Relaxed point defects in In6MoO12 (R-3)

Each is one defect in a periodic cell, named by the atoms that it adds and removes. Nearby atoms may have rearranged, and its site needn't be the most stable one. Unless it was free, the lattice is the bulk crystal's, which may come from another functional.

One interstitial In atom (In25Mo4O48, charge +2, atomic moments summing to 0.9 μB), loosely relaxed in r2SCAN:
77
Lattice="-4.754 -8.2342 0 4.754 -8.2342 0 0 -5.4895 11.9346" pbc="T T T"
Mo -0.001 -16.47 0.051
In 0.845 -13.02 0.21
In -2.194 -10.694 0.212
In 1.343 -9.225 0.211
O -1.145 -12.596 0.566
O 1.975 -11.159 0.565
O -0.833 -9.182 0.563
O 0.904 -15.161 1.076
O -4.075 -9.675 1.072
O 3.162 -8.102 1.071
O -1.046 -6.802 1.813
O 1.662 -5.743 1.822
O -0.609 -3.924 1.822
O 0.784 -12.766 2.466
O -1.941 -10.766 2.471
O 1.153 -9.409 2.469
Mo -0.005 -5.488 2.547
In -1.4 -12.732 2.831
In 2.213 -11.313 2.83
In -0.817 -8.896 2.827
In 1.333 -14.667 3.186
In -3.862 -10.286 3.191
In 2.525 -7.981 3.186
O -0.909 -14.648 3.579
O 3.627 -9.929 3.576
O -2.713 -8.358 3.586
O 0.591 -7.073 3.931
O -1.661 -5.219 3.928
O 1.076 -4.187 3.943
O -1.057 -12.214 5.027
O 1.61 -11.279 5.034
O -0.522 -9.457 5.036
In 0.003 -5.495 5.267
O 1.074 -14.761 5.42
O -3.825 -10.009 5.421
O 2.745 -8.15 5.419
In -0.969 -14.483 5.773
In 3.507 -10.066 5.778
In -2.556 -8.387 5.78
Mo 0 -10.981 6.04
In 2.173 -13.224 6.232
In -3.032 -11.733 6.23
In 0.867 -7.974 6.242
O -2.911 -13.856 6.418
O 3.953 -12.069 6.416
O -1.034 -7.022 6.411
O 0.398 -12.483 7.162
O -1.515 -10.576 7.166
O 1.134 -9.871 7.161
O -0.769 -17.884 7.846
O 1.618 -16.431 7.847
O -0.832 -15.086 7.846
O 2.718 -13.511 8.341
O -3.555 -12.07 8.346
O 0.829 -7.354 8.351
In -2.585 -14.041 8.753
In 3.947 -11.688 8.759
In -1.365 -7.209 8.756
Mo -0.003 -16.469 8.944
In 0.866 -13.021 9.257
In -2.203 -10.707 9.255
In 1.332 -9.212 9.254
O -1.163 -12.65 9.508
O 2.031 -11.153 9.512
O -0.867 -9.136 9.513
O 0.71 -17.888 9.988
O -1.589 -16.373 9.985
O 0.877 -15.145 9.989
O -3.168 -13.956 10.861
O 4.167 -12.232 10.865
O -0.995 -6.745 10.861
O 0.867 -12.788 11.415
O -2.003 -10.828 11.417
O 1.133 -9.326 11.417
In -1.4 -12.82 11.667
In 2.292 -11.27 11.672
In -0.895 -8.851 11.671

O in place of one Mo atom (In24Mo3O49, charge +2), loosely relaxed in r2SCAN:
76
Lattice="-4.754 -8.2342 0 4.754 -8.2342 0 0 -5.4895 11.9346" pbc="T T T"
O 4.262 -7.721 0.014
In 1.349 -9.26 0.051
In 0.872 -13.01 0.16
In -2.267 -10.64 0.17
O -1.157 -12.614 0.574
O 1.926 -11.195 0.61
O -0.768 -9.21 0.595
O 3.273 -7.639 0.895
O -3.359 -6.718 0.95
O 0.528 -1.913 1.039
O -0.817 -6.802 1.934
O -0.725 -4.113 1.945
O 1.653 -5.73 2.054
O 1.256 -9.213 2.296
O 0.841 -12.751 2.494
O -1.933 -10.762 2.46
In -1.356 -12.738 2.796
In 2.149 -11.178 2.795
In -0.77 -8.857 2.821
Mo -0.058 -5.429 3.024
In 1.358 -14.688 3.14
In -3.864 -10.223 3.143
In 2.458 -7.843 3.287
O -0.808 -14.686 3.504
O 3.612 -9.824 3.494
O -2.73 -8.373 3.5
O 0.974 -4.227 4.044
O 0.552 -7.09 4.088
O -1.57 -5.38 4.112
O -0.93 -12.319 4.928
O 1.593 -11.106 4.906
O -0.686 -9.563 4.904
O 1.134 -14.856 5.416
O -3.889 -10.058 5.358
O 2.751 -8.053 5.448
In 3.404 -10.019 5.698
In -0.858 -14.394 5.762
In -2.561 -8.519 5.774
Mo -0.027 -10.972 5.977
In 2.509 -13.454 6.204
In -3.394 -11.961 6.155
In 0.839 -7.527 6.205
O 3.911 -11.935 6.465
O -2.766 -13.895 6.554
O -1.179 -7.153 6.585
O 0.661 -12.476 7.03
O -1.618 -10.855 7.027
O 0.891 -9.698 7.059
O -0.968 -17.78 7.786
O 1.616 -16.764 7.942
O -0.709 -15.067 7.862
O 2.779 -13.528 8.435
O -3.641 -12.123 8.431
O 0.841 -7.302 8.444
In 3.899 -11.607 8.647
In -2.564 -13.994 8.793
In -1.401 -7.262 8.794
Mo -0.064 -16.489 8.875
In -2.264 -10.635 9.123
In 1.342 -9.245 9.142
In 0.856 -12.971 9.164
O -1.167 -12.576 9.503
O -0.827 -9.16 9.507
O 2.082 -11.159 9.552
O 0.821 -15.163 9.918
O 0.597 -18.078 9.977
O -1.539 -16.493 10.016
O 3.283 -15.069 10.922
O -2.768 -14.278 10.932
O 4.125 -12.241 11.054
O -1.858 -10.705 11.343
O 1.12 -9.382 11.329
O 0.83 -12.796 11.371
In -1.448 -12.752 11.8
In -0.822 -8.739 11.794
In 2.071 -11.199 11.852

O in place of one Mo atom (In24Mo3O49, charge +4), loosely relaxed in r2SCAN:
76
Lattice="-4.754 -8.2342 0 4.754 -8.2342 0 0 -5.4895 11.9346" pbc="T T T"
O -0.062 -15.756 0.114
In 0.859 -12.796 0.102
In -2.224 -10.665 0.136
O 2.083 -10.96 0.444
In 1.414 -8.939 0.527
O -1.149 -12.615 0.569
O -0.693 -9.234 0.634
O 0.815 -15.119 0.87
O 0.449 -1.93 0.888
O 2.959 -7.59 1.101
O 1.361 -5.6 1.833
O -1.17 -6.756 2.019
O -0.605 -3.809 2.017
O 0.953 -12.752 2.3
O -1.983 -10.8 2.407
O 1.198 -9.298 2.629
In -1.205 -12.668 2.781
In -0.884 -8.912 2.793
In 2.271 -11.256 2.87
In -3.894 -10.32 3.095
Mo 0.115 -5.524 3.114
In 1.506 -14.637 3.157
In 2.704 -7.91 3.268
O -0.752 -14.558 3.523
O 3.671 -9.805 3.522
O -2.838 -8.423 3.465
O -1.612 -5.104 3.968
O 0.652 -6.973 4.076
O 0.992 -4.266 4.099
O -0.944 -12.243 4.932
O -0.687 -9.542 4.896
O 1.621 -11.109 4.962
O 1.202 -14.833 5.363
O -3.845 -10.123 5.383
O 2.87 -8.034 5.458
In 3.459 -10.072 5.651
In -2.587 -8.51 5.68
In -0.749 -14.3 5.829
Mo -0.024 -10.898 5.961
In 2.538 -13.427 6.12
In -3.306 -11.966 6.225
In 0.985 -7.524 6.222
O -1.074 -7.166 6.394
O 3.967 -11.99 6.49
O -2.666 -13.899 6.623
O 0.669 -12.538 6.972
O -1.54 -10.844 7.119
O 0.924 -9.696 7.078
O -0.993 -17.867 7.733
O 1.582 -16.655 7.844
O -0.547 -14.978 8.017
O 0.873 -7.343 8.439
O 2.723 -13.707 8.457
O -3.617 -12.142 8.494
In -1.312 -7.425 8.505
In 3.892 -11.872 8.634
Mo -0.118 -16.679 8.725
In -2.553 -14.052 8.89
In 0.804 -12.936 9.069
In -2.204 -10.708 9.217
In 1.332 -9.297 9.169
O 2.15 -11.223 9.492
O -1.188 -12.617 9.556
O -0.846 -9.133 9.595
O 0.717 -17.911 9.924
O -1.476 -16.463 9.964
O 0.854 -15.212 10.042
O 2.099 -15.347 10.45
O -0.431 -20.423 11.034
O -2.856 -14.273 11.071
O 0.799 -12.77 11.301
O 1.221 -9.468 11.291
O -2.01 -10.813 11.457
In -1.355 -12.795 11.813
In 2.222 -11.299 11.759
In -0.743 -9.064 11.825

O in place of one Mo atom (In24Mo3O49, charge -2, atomic moments summing to 1.7 μB), loosely relaxed in r2SCAN:
76
Lattice="-4.754 -8.2342 0 4.754 -8.2342 0 0 -5.4895 11.9346" pbc="T T T"
In 1.38 -9.246 0.043
In 0.909 -13.063 0.233
In -2.33 -10.646 0.216
O -0.814 -9.203 0.521
O -1.135 -12.574 0.558
O 1.89 -11.188 0.648
O 3.154 -7.713 0.853
O -3.302 -6.711 1.061
O 0.526 -1.946 1.084
O -0.694 -6.871 1.952
O 1.673 -5.655 2.041
O -0.821 -4.198 1.971
O 1.228 -9.208 2.328
O -1.894 -10.761 2.503
O 0.803 -12.727 2.585
In -1.352 -12.733 2.788
In 2.142 -11.177 2.793
In -0.807 -8.919 2.752
Mo -0.049 -5.469 3.024
In 1.361 -14.69 3.138
In -3.877 -10.246 3.122
In 2.483 -7.863 3.262
O -0.82 -14.689 3.527
O 3.596 -9.832 3.531
O -2.715 -8.384 3.55
O 0.946 -4.155 4.023
O 0.659 -6.995 4.136
O -1.564 -5.439 4.137
O -0.933 -12.315 4.937
O 1.627 -11.158 4.935
O -0.63 -9.566 4.879
O 1.132 -14.845 5.425
O -3.892 -10.033 5.384
O 2.771 -8.068 5.453
In 3.413 -10.025 5.734
In -0.857 -14.403 5.762
In -2.556 -8.504 5.771
Mo -0.021 -10.966 5.973
In -3.386 -11.936 6.132
In 2.506 -13.447 6.199
In 0.865 -7.523 6.202
O -2.762 -13.86 6.512
O 3.934 -11.955 6.476
O -1.156 -7.154 6.547
O 0.649 -12.471 7.038
O -1.62 -10.833 7.01
O 0.912 -9.699 7.035
O -0.973 -17.829 7.825
O -0.758 -15.111 7.82
O 1.581 -16.666 7.907
O 2.765 -13.539 8.403
O -3.62 -12.094 8.431
O 0.869 -7.283 8.394
In -2.522 -13.996 8.729
In 3.908 -11.641 8.68
In -1.372 -7.282 8.771
Mo -0.058 -16.491 8.94
In 0.866 -12.954 9.182
In -2.211 -10.657 9.176
In 1.344 -9.236 9.151
O -0.778 -9.198 9.35
O -1.154 -12.592 9.471
O 2.084 -11.164 9.535
O 0.687 -15.111 9.928
O 0.624 -17.998 9.988
O -1.614 -16.465 9.996
O 3.236 -15.173 10.83
O -2.839 -14.221 10.891
O -0.61 -20.421 11.073
O -1.854 -10.672 11.32
O 1.102 -9.42 11.325
O 0.802 -12.763 11.379
In -1.469 -12.693 11.845
In 2.125 -11.21 11.838
In -0.826 -8.71 11.803
O 4.227 -13.274 11.92

O in place of one Mo atom (In24Mo3O49, charge -4), loosely relaxed in r2SCAN:
76
Lattice="-4.754 -8.2342 0 4.754 -8.2342 0 0 -5.4895 11.9346" pbc="T T T"
In 0.736 -13.137 0.036
In -2.219 -10.558 0.069
In 1.53 -9.16 0.11
O -1.189 -12.468 0.591
O 1.827 -11.229 0.589
O -0.671 -9.213 0.643
O -4.433 -8.252 0.971
O 2.594 -7.638 1.116
O -3.363 -7.252 1.143
O -3.947 -9.596 1.2
O -0.845 -6.771 1.937
O -0.719 -3.968 1.926
O 1.536 -5.364 1.952
O 0.837 -12.931 2.347
O -1.996 -10.795 2.506
O 1.146 -9.489 2.624
In -1.291 -12.72 2.734
In 2.185 -11.354 2.752
In -0.827 -8.964 2.77
Mo 0.01 -5.458 2.93
In 2.528 -7.987 3.136
In 1.376 -14.732 3.229
In -3.873 -10.309 3.259
O -0.863 -14.658 3.549
O 3.623 -9.895 3.542
O -2.683 -8.41 3.633
O 0.686 -6.882 4.034
O -1.692 -5.279 4.02
O 0.833 -4.135 4.127
O -0.943 -12.251 4.859
O 1.584 -11.183 4.886
O -0.57 -9.436 4.956
O 1.113 -14.855 5.436
O 2.731 -8.095 5.389
O -3.916 -10.008 5.45
In -0.887 -14.4 5.745
In 3.395 -10.024 5.756
In -2.492 -8.541 5.82
Mo 0.025 -10.983 5.948
In 2.536 -13.462 6.145
In 0.85 -7.566 6.126
In -3.444 -11.943 6.177
O -2.792 -13.89 6.477
O 3.862 -11.927 6.513
O -1.113 -7.086 6.493
O -1.645 -10.773 6.943
O 0.601 -12.502 6.972
O 0.986 -9.759 7.029
O -0.819 -17.829 7.804
O 1.643 -16.492 7.844
O -0.765 -15.076 7.798
O 0.837 -7.342 8.345
O 2.75 -13.542 8.382
O -3.635 -12.11 8.361
In -2.54 -14.032 8.735
In 3.884 -11.64 8.806
In -1.355 -7.255 8.818
Mo 0.004 -16.461 8.921
In 0.839 -12.981 9.123
In -2.196 -10.724 9.106
In 1.31 -9.227 9.2
O -1.153 -12.539 9.306
O 1.928 -11.156 9.416
O -0.809 -9.249 9.4
O 0.909 -17.776 9.908
O -1.54 -16.641 9.948
O 0.664 -15.057 9.943
O -2.656 -14.321 10.769
O -0.529 -19.948 10.862
O 3.312 -15.226 10.873
O 0.73 -12.701 11.256
O -2.022 -10.876 11.375
O 1.08 -9.302 11.413
In -1.404 -12.873 11.672
In -0.978 -8.903 11.687
In 2.302 -11.36 11.778

O in place of one Mo atom (In24Mo3O49, charge -6), loosely relaxed in r2SCAN:
76
Lattice="-4.754 -8.2342 0 4.754 -8.2342 0 0 -5.4895 11.9346" pbc="T T T"
In 0.791 -13.15 0.077
In -2.349 -10.599 0.114
In 1.51 -9.177 0.102
O -1.161 -12.472 0.612
O 1.852 -11.238 0.592
O -0.721 -9.258 0.588
O -3.142 -6.747 1.022
O 2.593 -7.66 1.1
O 0.523 -2.185 1.078
O 0.556 -15.879 1.607
O -0.641 -6.895 1.902
O -0.958 -4.246 1.945
O 1.539 -5.326 1.951
O 0.759 -12.84 2.532
O -1.923 -10.714 2.584
O 1.164 -9.463 2.583
In 2.143 -11.312 2.745
In -0.79 -8.921 2.737
In -1.364 -12.678 2.756
Mo -0.016 -5.477 2.93
In -3.882 -10.162 3.086
In 2.524 -7.939 3.132
In 1.271 -14.73 3.265
O 3.596 -9.89 3.529
O -0.988 -14.565 3.67
O -2.595 -8.367 3.683
O 0.718 -6.933 4.063
O -1.65 -5.457 4.082
O 0.809 -4.116 4.064
O -1.046 -12.189 4.923
O 1.618 -11.264 4.912
O -0.471 -9.47 4.915
O -3.921 -10.002 5.373
O 2.763 -8.112 5.426
O 1.082 -14.875 5.467
In 3.415 -10.046 5.735
In -0.9 -14.387 5.816
In -2.502 -8.563 5.832
Mo 0.017 -10.97 5.918
In 2.53 -13.475 6.132
In -3.405 -11.919 6.105
In 0.867 -7.565 6.119
O -2.821 -13.871 6.485
O 3.899 -11.952 6.482
O -1.112 -7.139 6.499
O -1.661 -10.672 6.941
O 0.559 -12.534 6.955
O 0.994 -9.756 7.015
O -0.832 -17.835 7.794
O 1.603 -16.491 7.836
O -0.805 -15.061 7.836
O 2.755 -13.569 8.331
O -3.609 -12.072 8.335
O 0.858 -7.345 8.334
In -2.568 -14.021 8.764
In 3.902 -11.661 8.772
In -1.361 -7.276 8.784
Mo -0.02 -16.479 8.953
In 0.834 -13.009 9.092
In -2.167 -10.699 9.12
In 1.323 -9.277 9.146
O -1.158 -12.55 9.3
O 1.941 -11.217 9.287
O -0.788 -9.214 9.341
O 0.887 -17.777 9.921
O -1.564 -16.621 9.95
O 0.659 -15.066 9.929
O -0.538 -19.928 10.824
O 3.262 -15.219 10.819
O -2.732 -14.291 10.802
O 0.75 -12.736 11.22
O -1.903 -10.786 11.295
O 1.135 -9.53 11.263
In -1.405 -12.849 11.672
In 2.321 -11.381 11.779
In -0.839 -8.809 11.761

O in place of one Mo atom (In24Mo3O49, charge +3, atomic moments summing to 2.5 μB), loosely relaxed in r2SCAN:
76
Lattice="-4.754 -8.2342 0 4.754 -8.2342 0 0 -5.4895 11.9346" pbc="T T T"
O 0.03 -15.782 0.029
In 0.874 -12.81 0.127
In -2.25 -10.696 0.177
In 1.347 -9.061 0.457
O -1.137 -12.614 0.573
O 2.059 -11.027 0.571
O -0.797 -9.205 0.587
O 0.902 -15.16 0.816
O 0.411 -1.898 0.943
O 2.874 -7.634 1.117
O 1.445 -5.642 1.893
O -1.124 -6.783 2.016
O -0.606 -3.928 2.028
O 0.922 -12.832 2.347
O -2.014 -10.831 2.42
O 1.132 -9.32 2.584
In -1.247 -12.721 2.786
In 2.26 -11.302 2.816
In -0.916 -8.92 2.789
In -3.923 -10.354 3.135
Mo 0.076 -5.517 3.106
In 1.468 -14.672 3.201
In 2.602 -7.944 3.295
O -0.801 -14.62 3.535
O 3.623 -9.838 3.516
O -2.86 -8.442 3.471
O -1.62 -5.226 4.038
O 0.663 -6.967 4.095
O 0.956 -4.254 4.118
O -0.947 -12.259 4.923
O 1.598 -11.106 4.922
O -0.694 -9.543 4.896
O 1.176 -14.861 5.404
O -3.874 -10.099 5.393
O 2.836 -8.07 5.475
In 3.435 -10.078 5.661
In -2.573 -8.53 5.7
In -0.784 -14.343 5.791
Mo -0.007 -10.925 5.95
In 2.539 -13.439 6.136
In -3.311 -11.95 6.206
In 0.954 -7.54 6.225
O -1.088 -7.173 6.41
O 3.957 -11.967 6.488
O -2.688 -13.896 6.569
O 0.677 -12.497 6.972
O -1.572 -10.819 7.083
O 0.912 -9.691 7.083
O -0.962 -17.844 7.757
O 1.589 -16.624 7.86
O -0.577 -14.982 7.981
O 2.764 -13.64 8.402
O -3.589 -12.122 8.478
In -1.298 -7.381 8.521
O 0.892 -7.3 8.452
In 3.918 -11.83 8.635
Mo -0.095 -16.646 8.754
In -2.465 -14.007 8.776
In 0.859 -12.908 9.072
In -2.173 -10.677 9.191
In 1.336 -9.258 9.185
O -1.123 -12.558 9.523
O 2.171 -11.178 9.513
O -0.829 -9.103 9.605
O 0.739 -17.884 9.941
O -1.465 -16.432 9.992
O 0.925 -15.14 10.043
O 2.23 -15.179 10.376
O -0.415 -20.399 11.005
O -2.753 -14.249 10.967
O 0.835 -12.77 11.33
O 1.192 -9.448 11.332
O -2 -10.792 11.435
In -1.282 -12.711 11.803
In 2.236 -11.291 11.774
In -0.79 -9.027 11.861

O in place of one Mo atom (In24Mo3O49, charge +1, atomic moments summing to 2.4 μB), loosely relaxed in r2SCAN:
76
Lattice="-4.754 -8.2342 0 4.754 -8.2342 0 0 -5.4895 11.9346" pbc="T T T"
In 1.318 -9.237 0.12
In 0.855 -12.98 0.18
In -2.237 -10.688 0.18
O -1.157 -12.632 0.551
O 1.938 -11.161 0.603
O -0.818 -9.207 0.561
O 3.249 -7.725 0.843
O -3.333 -6.743 0.998
O 0.506 -1.904 1.048
O -0.796 -6.82 1.944
O -0.674 -4.083 1.946
O 1.67 -5.722 2.033
O 1.215 -9.209 2.349
O -1.969 -10.792 2.436
O 0.835 -12.744 2.472
In -1.358 -12.748 2.791
In 2.189 -11.205 2.801
In -0.833 -8.925 2.778
Mo -0.027 -5.484 3.037
In 1.367 -14.659 3.196
In -3.875 -10.282 3.218
In 2.482 -7.87 3.287
O -0.807 -14.69 3.508
O 3.612 -9.813 3.507
O -2.761 -8.384 3.503
O 0.954 -4.16 4.039
O 0.638 -6.934 4.139
O -1.597 -5.343 4.077
O -0.915 -12.3 4.913
O 1.601 -11.096 4.913
O -0.671 -9.532 4.889
O 1.138 -14.833 5.43
O -3.9 -10.03 5.422
O 2.761 -8.048 5.455
In 3.405 -10.004 5.732
In -0.854 -14.389 5.763
In -2.544 -8.508 5.76
Mo -0.02 -10.967 5.974
In 2.52 -13.436 6.191
In -3.398 -11.95 6.155
In 0.862 -7.531 6.222
O -2.75 -13.877 6.531
O 3.91 -11.926 6.477
O -1.156 -7.13 6.526
O 0.665 -12.444 7.032
O -1.615 -10.841 7.023
O 0.886 -9.675 7.061
O -0.985 -17.779 7.829
O 1.602 -16.687 7.919
O -0.697 -15.061 7.861
O 2.773 -13.535 8.423
O -3.639 -12.116 8.428
O 0.834 -7.28 8.44
In -2.536 -13.987 8.738
In 3.894 -11.602 8.661
In -1.372 -7.273 8.719
Mo -0.044 -16.473 8.907
In -2.25 -10.663 9.147
In 0.87 -12.978 9.161
In 1.339 -9.225 9.161
O -1.143 -12.588 9.497
O -0.854 -9.16 9.514
O 2.077 -11.15 9.578
O 0.589 -18.059 9.969
O -1.599 -16.43 10.001
O 0.803 -15.184 9.979
O 3.294 -15.089 10.887
O -2.826 -14.239 10.917
O 4.195 -12.341 11.005
O 0.836 -12.795 11.377
O -1.939 -10.759 11.385
O 1.103 -9.377 11.378
O 4.189 -13.398 11.813
In -1.376 -12.744 11.774
In 2.099 -11.216 11.836
In -0.869 -8.841 11.774

O in place of one Mo atom (In24Mo3O49, charge +5, atomic moments summing to 2.5 μB), loosely relaxed in r2SCAN:
76
Lattice="-4.754 -8.2342 0 4.754 -8.2342 0 0 -5.4895 11.9346" pbc="T T T"
In 0.846 -12.843 0.131
In -2.104 -10.688 0.102
O -1.176 -12.609 0.512
In 1.361 -9.043 0.455
O 2.074 -11.028 0.592
O -0.761 -9.159 0.63
O -3.732 -6.943 0.839
O 2.869 -7.611 1.101
O 0.036 -2.879 1.542
O -0.636 -4.02 1.831
O -0.968 -6.724 1.99
O 1.508 -5.552 1.953
O 0.86 -12.808 2.317
O -2.035 -10.787 2.344
O 1.175 -9.306 2.604
In -1.326 -12.728 2.751
In -0.876 -8.956 2.798
In 2.128 -11.268 2.89
In 1.384 -14.63 3.217
Mo 0.092 -5.649 3.164
In 2.706 -7.994 3.281
In -3.768 -10.318 3.406
O -0.8 -14.61 3.541
O 3.684 -9.921 3.487
O -2.799 -8.371 3.471
O -1.628 -5.157 3.924
O 0.721 -7.004 4.129
O 0.867 -4.207 4.089
O -0.947 -12.236 4.865
O -0.696 -9.536 4.896
O 1.631 -11.162 4.967
O 1.193 -14.797 5.398
O -3.836 -10.049 5.515
O 2.886 -8.066 5.458
In 3.408 -10.071 5.686
In -2.527 -8.449 5.713
In -0.779 -14.33 5.799
Mo -0.066 -10.946 5.976
In 2.52 -13.343 6.089
In -3.375 -11.994 6.232
In 0.994 -7.576 6.243
O -1.045 -7.081 6.358
O 3.957 -11.933 6.512
O -2.672 -13.907 6.579
O 0.638 -12.468 6.984
O 0.92 -9.677 7.039
O -1.582 -10.864 7.077
O -0.981 -17.805 7.787
O 1.604 -16.586 7.846
O -0.504 -14.924 8.002
O 2.73 -13.593 8.38
O 0.888 -7.306 8.442
O -3.629 -12.161 8.482
In -1.282 -7.315 8.454
Mo -0.052 -16.617 8.735
In 3.886 -11.806 8.675
In -2.47 -14.048 8.804
In 0.829 -12.931 9.072
In -2.227 -10.733 9.15
In 1.364 -9.244 9.142
O -0.854 -9.153 9.412
O -1.153 -12.596 9.54
O 2.141 -11.148 9.57
O 0.722 -17.856 9.941
O -1.463 -16.313 9.959
O 1.025 -15.179 10.114
O 2.358 -15.162 10.369
O -0.281 -20.345 11.031
O -2.859 -14.277 11.007
O 0.81 -12.752 11.328
O 1.099 -9.243 11.329
O -2.037 -10.813 11.377
In -0.975 -8.986 11.514
In -1.332 -12.742 11.776
In 2.115 -11.211 11.787
O 0.211 -21.272 11.872

O in place of one Mo atom (In24Mo3O49, charge -1, atomic moments summing to 2.6 μB), loosely relaxed in r2SCAN:
76
Lattice="-4.754 -8.2342 0 4.754 -8.2342 0 0 -5.4895 11.9346" pbc="T T T"
In -2.233 -10.611 0.131
In 1.415 -9.238 0.061
In 0.879 -13.081 0.192
O -1.133 -12.564 0.539
O 1.891 -11.21 0.633
O -0.74 -9.211 0.59
O 3.126 -7.701 0.86
O -3.291 -6.767 1.035
O 0.496 -1.882 1.051
O -0.725 -6.826 1.949
O -0.677 -4.087 1.935
O 1.675 -5.643 2.035
O -1.971 -10.779 2.438
O 1.253 -9.23 2.366
O 0.837 -12.767 2.518
In -1.33 -12.731 2.765
In 2.186 -11.207 2.777
In -0.794 -8.929 2.756
Mo -0.029 -5.46 3.018
In 1.369 -14.707 3.148
In -3.855 -10.277 3.225
In 2.498 -7.873 3.269
O -0.814 -14.689 3.509
O 3.634 -9.841 3.524
O -2.709 -8.402 3.546
O 0.666 -6.953 4.125
O -1.577 -5.376 4.09
O 0.944 -4.156 4.066
O -0.915 -12.314 4.904
O 1.612 -11.135 4.904
O -0.646 -9.557 4.875
O 1.134 -14.85 5.413
O -3.894 -10.034 5.431
O 2.764 -8.065 5.447
In 3.393 -10.027 5.739
In -0.859 -14.394 5.757
In -2.542 -8.511 5.785
Mo -0.02 -10.97 5.965
In 2.502 -13.45 6.194
In -3.41 -11.958 6.172
In 0.864 -7.512 6.206
O 3.905 -11.95 6.49
O -1.155 -7.134 6.547
O -2.749 -13.874 6.552
O 0.65 -12.466 7.022
O -1.623 -10.844 7.004
O 0.902 -9.696 7.032
O -0.968 -17.824 7.821
O -0.725 -15.102 7.823
O 1.598 -16.669 7.915
O 2.746 -13.532 8.418
O -3.652 -12.117 8.443
O 0.841 -7.291 8.408
In 3.88 -11.624 8.695
In -2.55 -14.015 8.799
In -1.378 -7.269 8.783
Mo -0.047 -16.483 8.913
In 0.852 -12.959 9.18
In -2.238 -10.681 9.154
In 1.326 -9.227 9.158
O -0.808 -9.21 9.403
O -1.161 -12.588 9.454
O 2.052 -11.139 9.562
O 0.619 -18.013 9.974
O -1.623 -16.481 9.972
O 0.69 -15.14 9.96
O 3.27 -15.168 10.853
O -2.823 -14.225 10.938
O -0.618 -20.389 11.1
O -1.894 -10.734 11.323
O 0.805 -12.76 11.373
O 1.092 -9.339 11.399
In -0.91 -8.801 11.71
In -1.442 -12.756 11.806
In 2.099 -11.187 11.845
O 4.192 -13.262 11.919

O in place of one Mo atom (In24Mo3O49, charge -3, atomic moments summing to 0.9 μB), loosely relaxed in r2SCAN:
76
Lattice="-4.754 -8.2342 0 4.754 -8.2342 0 0 -5.4895 11.9346" pbc="T T T"
In 0.737 -13.124 0.034
In -2.206 -10.553 0.061
In 1.552 -9.191 0.121
O -1.181 -12.459 0.606
O 1.84 -11.247 0.603
O -0.673 -9.208 0.654
O -4.485 -8.254 0.67
O -4.099 -9.524 1.141
O 2.787 -7.694 1.122
O -3.564 -7.245 1.104
O -0.939 -6.756 1.949
O 1.532 -5.463 1.928
O -0.675 -3.951 1.936
O 0.84 -12.941 2.35
O -2.075 -10.783 2.439
O 1.16 -9.448 2.562
In -1.316 -12.715 2.735
In 2.189 -11.357 2.758
In -0.835 -8.964 2.779
Mo 0.004 -5.47 2.932
In 2.522 -7.984 3.184
In 1.368 -14.718 3.258
In -3.9 -10.31 3.267
O 3.617 -9.894 3.545
O -0.876 -14.653 3.557
O -2.721 -8.406 3.601
O 0.67 -6.905 4.029
O -1.683 -5.265 4.031
O 0.855 -4.162 4.112
O -0.94 -12.245 4.839
O 1.58 -11.155 4.874
O -0.606 -9.448 4.93
O 1.117 -14.852 5.445
O -3.914 -10.019 5.45
O 2.737 -8.092 5.406
In -0.884 -14.396 5.755
In 3.39 -10.027 5.774
In -2.493 -8.544 5.812
Mo 0.022 -10.988 5.954
In 0.852 -7.561 6.143
In 2.549 -13.469 6.159
In -3.443 -11.951 6.181
O -2.785 -13.891 6.486
O 3.872 -11.93 6.519
O -1.114 -7.095 6.503
O -1.633 -10.788 6.949
O 0.614 -12.486 6.972
O 0.971 -9.736 7.015
O -0.827 -17.828 7.819
O 1.64 -16.5 7.845
O -0.75 -15.064 7.814
O 2.76 -13.544 8.393
O -3.617 -12.115 8.374
O 0.843 -7.33 8.364
In -2.526 -14.029 8.755
In 3.894 -11.641 8.807
In -1.348 -7.261 8.826
Mo 0.015 -16.459 8.92
In 0.863 -12.995 9.143
In -2.187 -10.73 9.116
In 1.321 -9.222 9.191
O -1.119 -12.542 9.35
O 1.926 -11.157 9.432
O -0.802 -9.254 9.415
O 0.919 -17.775 9.918
O -1.535 -16.634 9.954
O 0.671 -15.059 9.965
O -2.652 -14.298 10.803
O -0.526 -19.944 10.864
O 3.321 -15.232 10.886
O 0.807 -12.728 11.326
O -2.021 -10.895 11.394
O 1.093 -9.281 11.419
In -1.35 -12.865 11.673
In -0.97 -8.918 11.69
In 2.319 -11.311 11.751
